Relaxed structures: Zr2N2Te

Films of Zr2N2Te with (11-20) faces were cut to different thicknesses. Each has the bulk's composition, and bare surfaces. Indices refer to the conventional cell of the ordered crystal (P63/mmc). The in-plane lattice was held at the bulk's, and all atoms relaxed.

Zr2N2Te (P63/mmc), relaxed in PBEsol:
{"group": "P6_3/mmc", "cell": {"a": 3.668, "c": 13.997}, "sites": [["N", "4f", "1/3", "2/3", 0.5632], ["Te", "2b", 0, 0, 0.25], ["Zr", "4f", "1/3", "2/3", 0.0906]]}

The (11-20) surface of Zr2N2Te (P63/mmc), 3.7 Å film, relaxed in r2SCAN:
20
Lattice="14.0919 0 0 0 6.4166 0 0 0 14.8339" pbc="T T F"
Te 10.569 2.667 5.863
Te 3.523 3.75 5.863
N 0.81 1.092 6.501
N 6.236 1.092 6.501
N 7.856 5.325 6.501
N 13.282 5.325 6.501
Zr 8.296 0.94 6.742
Zr 12.841 0.94 6.742
Zr 1.251 5.477 6.742
Zr 5.795 5.477 6.742
Zr 1.251 2.268 8.092
Zr 5.795 2.268 8.092
Zr 8.296 4.148 8.092
Zr 12.841 4.148 8.092
N 7.856 2.116 8.333
N 13.282 2.116 8.333
N 0.81 4.3 8.333
N 6.236 4.3 8.333
Te 3.523 0.541 8.971
Te 10.569 5.875 8.971

The (11-20) surface of Zr2N2Te (P63/mmc), 3.7 Å film, relaxed in PBEsol:
20
Lattice="13.9976 0 0 0 6.3527 0 0 0 14.8339" pbc="T T F"
Te 10.498 2.713 5.96
Te 3.499 3.64 5.96
N 0.801 1.092 6.489
N 6.198 1.092 6.489
N 7.8 5.261 6.489
N 13.197 5.261 6.489
Zr 8.249 0.933 6.751
Zr 12.747 0.933 6.751
Zr 1.25 5.42 6.751
Zr 5.748 5.42 6.751
Zr 1.25 2.244 8.082
Zr 5.748 2.244 8.082
Zr 8.249 4.109 8.082
Zr 12.747 4.109 8.082
N 7.8 2.084 8.345
N 13.197 2.084 8.345
N 0.801 4.268 8.345
N 6.198 4.268 8.345
Te 3.499 0.463 8.874
Te 10.498 5.889 8.874

The (11-20) surface of Zr2N2Te (P63/mmc), 5.5 Å film, relaxed in r2SCAN:
30
Lattice="14.0919 0 0 0 6.4166 0 0 0 16.6677" pbc="T T F"
Te 10.569 2.226 5.234
Te 3.523 4.19 5.234
Zr 8.327 0.923 6.594
Zr 12.811 0.923 6.594
N 0.793 1.08 6.593
N 6.253 1.08 6.593
N 7.839 5.336 6.593
N 13.299 5.336 6.593
Zr 1.281 5.494 6.594
Zr 5.765 5.494 6.594
Te 3.523 0.267 8.334
Zr 1.173 2.131 8.334
Zr 5.873 2.131 8.334
N 8.072 2.145 8.334
N 13.066 2.145 8.334
N 1.026 4.271 8.334
N 6.02 4.271 8.334
Zr 8.218 4.286 8.334
Zr 12.919 4.286 8.334
Te 10.569 6.149 8.334
Zr 8.327 0.923 10.074
Zr 12.811 0.923 10.074
N 0.793 1.08 10.075
N 6.253 1.08 10.075
N 7.839 5.336 10.075
N 13.299 5.336 10.075
Zr 1.281 5.494 10.074
Zr 5.765 5.494 10.074
Te 10.569 2.226 11.434
Te 3.523 4.19 11.434

The (11-20) surface of Zr2N2Te (P63/mmc), 5.5 Å film, relaxed in PBEsol:
30
Lattice="13.9976 0 0 0 6.3527 0 0 0 16.6677" pbc="T T F"
Te 10.498 2.418 5.458
Te 3.499 3.934 5.458
Zr 8.256 0.936 6.617
Zr 12.74 0.936 6.617
N 0.808 1.069 6.596
N 6.19 1.069 6.596
N 7.807 5.283 6.596
N 13.189 5.283 6.596
Zr 1.258 5.417 6.617
Zr 5.741 5.417 6.617
Te 3.499 0.207 8.334
Zr 1.207 2.114 8.334
Zr 5.792 2.114 8.334
N 7.983 2.12 8.334
N 13.013 2.12 8.334
N 0.984 4.232 8.334
N 6.014 4.232 8.334
Zr 8.205 4.238 8.334
Zr 12.791 4.238 8.334
Te 10.498 6.146 8.334
Zr 8.256 0.936 10.051
Zr 12.74 0.936 10.051
N 0.808 1.069 10.072
N 6.19 1.069 10.072
N 7.807 5.283 10.072
N 13.189 5.283 10.072
Zr 1.258 5.417 10.051
Zr 5.741 5.417 10.051
Te 10.498 2.418 11.21
Te 3.499 3.934 11.21

The (11-20) surface of Zr2N2Te (P63/mmc), 7.3 Å film, relaxed in r2SCAN:
40
Lattice="14.0919 0 0 0 6.4166 0 0 0 18.5016" pbc="T T F"
Te 10.569 2.564 5.539
Te 3.523 3.853 5.539
Zr 8.299 0.966 6.64
Zr 12.838 0.966 6.64
N 0.824 1.061 6.59
N 6.222 1.061 6.59
N 7.87 5.356 6.59
N 13.268 5.356 6.59
Zr 1.253 5.451 6.64
Zr 5.792 5.451 6.64
Te 3.523 0.113 8.333
Zr 1.268 2.15 8.286
Zr 5.778 2.15 8.286
Zr 8.313 4.266 8.286
Zr 12.824 4.266 8.286
Te 10.569 6.303 8.333
N 7.96 2.133 8.371
N 13.178 2.133 8.371
N 0.914 4.284 8.371
N 6.132 4.284 8.371
N 0.914 1.076 10.13
N 6.132 1.076 10.13
N 7.96 5.341 10.13
N 13.178 5.341 10.13
Zr 8.313 1.058 10.216
Zr 12.824 1.058 10.216
Te 10.569 3.095 10.169
Te 3.523 3.322 10.169
Zr 1.268 5.359 10.216
Zr 5.778 5.359 10.216
N 7.87 2.147 11.912
N 13.268 2.147 11.912
Zr 1.253 2.243 11.862
Zr 5.792 2.243 11.862
Zr 8.299 4.174 11.862
Zr 12.838 4.174 11.862
N 0.824 4.269 11.912
N 6.222 4.269 11.912
Te 3.523 0.645 12.963
Te 10.569 5.772 12.963

The (11-20) surface of Zr2N2Te (P63/mmc), 7.3 Å film, relaxed in PBEsol:
40
Lattice="13.9976 0 0 0 6.3527 0 0 0 18.5016" pbc="T T F"
Te 10.498 2.689 5.744
Te 3.499 3.664 5.744
N 0.826 1.053 6.597
N 6.173 1.053 6.597
N 7.825 5.299 6.597
N 13.172 5.299 6.597
Zr 8.238 0.971 6.667
Zr 12.758 0.971 6.667
Zr 1.239 5.382 6.667
Zr 5.759 5.382 6.667
Te 3.499 0.102 8.342
Zr 1.279 2.137 8.288
Zr 5.72 2.137 8.288
Zr 8.277 4.216 8.288
Zr 12.719 4.216 8.288
Te 10.498 6.251 8.342
N 7.906 2.105 8.384
N 13.091 2.105 8.384
N 0.907 4.248 8.384
N 6.092 4.248 8.384
N 0.907 1.072 10.117
N 6.092 1.072 10.117
N 7.906 5.281 10.117
N 13.091 5.281 10.117
Zr 8.277 1.04 10.214
Zr 12.719 1.04 10.214
Te 10.498 3.075 10.16
Te 3.499 3.278 10.16
Zr 1.279 5.313 10.214
Zr 5.72 5.313 10.214
Zr 1.239 2.205 11.835
Zr 5.759 2.205 11.835
Zr 8.238 4.147 11.835
Zr 12.758 4.147 11.835
N 7.825 2.123 11.905
N 13.172 2.123 11.905
N 0.826 4.23 11.905
N 6.173 4.23 11.905
Te 3.499 0.487 12.758
Te 10.498 5.866 12.758
